Trigonal MgLa2Te4 from first principles

This crystal was modelled from MgBi2Te4 (R-3m; itself a constructed crystal) by replacing Bi by La.

Method
The geometry is from r2SCAN+D3(BJ) (VASP, 450 eV cutoff) under symmetry constraints. Single-point runs followed with G0W0@r2SCAN (VASP). Values from rev-vdW-DF2 (VASP) follow a separate relaxation.

Computing times, on virtual CPUs of a shared Intel Xeon server
Method | k-points | One run
r2SCAN+D3(BJ) (VASP) | 6×6×6 | 6.6 min on 1 CPU
rev-vdW-DF2 (VASP) | 6×6×6 | 5.1 min on 1 CPU
r2SCAN+rVV10 (VASP) | 6×6×6 | 3.6 min on 4 CPUs
HSE06+D3(BJ) (VASP) | 4×4×4 | 8.1 min on 16 CPUs
DD-r2SCANH (VASP) | 4×4×4 | 4.8 min on 16 CPUs
G0W0@r2SCAN (VASP) | 4×4×4 | 39 min on 16 CPUs
evGW0@PBEsol (VASP) | 4×4×4 | 47 min on 16 CPUs
One run is the wall time to compute the 7-atom cell from scratch, at fixed geometry with those k-points, plus any analysis of its bands, orbitals and charges, which differs between methods. One run of DD-r2SCANH (VASP) leaves out the run for its permittivity.

The G0W0@r2SCAN gap is rough, as its basis and k-mesh aren't fully converged. Spin-orbit coupling is left out of the properties listed below, though the crystal holds Te.

Structure
The crystal is trigonal (R-3m). Its primitive cell in extended XYZ format, in Å:
7
Lattice="2.257 3.9092 0 -2.257 3.9092 0 0 -2.6061 14.0893" pbc="T T T"
Mg 0 0 0
Te 0 0 5.377
Te 0 5.212 8.713
Te 0 0 12.513
Te 0 5.212 1.577
La 0 2.606 3.723
La 0 2.606 10.366

La has 6 Te at 3.09 to 3.38 Å; Mg has 6 Te at 3.05 Å.

Properties
Property | r2SCAN+D3(BJ) | G0W0@r2SCAN | rev-vdW-DF2
Band gap (eV) | 1.65 | 2.12 | 1.28
Formation energy (eV/atom) | −1.498 | n/a | −1.267
Volume per atom (Å³) | 35.52 | n/a | 35.26
Bulk modulus (GPa) | 27 | n/a | 26
Harmonic-mean electron mass (m_e) | 0.545 | n/a | n/a
Harmonic-mean hole mass (m_e) | 0.81 | n/a | n/a

In r2SCAN+D3(BJ) the gap is indirect; the valence edge is mainly Te p; the conduction edge is mainly La d. The self-consistent evGW0@PBEsol in the program VASP gives a band gap of 2.03 eV.

Stability
At 0 K, optPBE-vdW in the program VASP finds no imaginary vibration at the zone centre.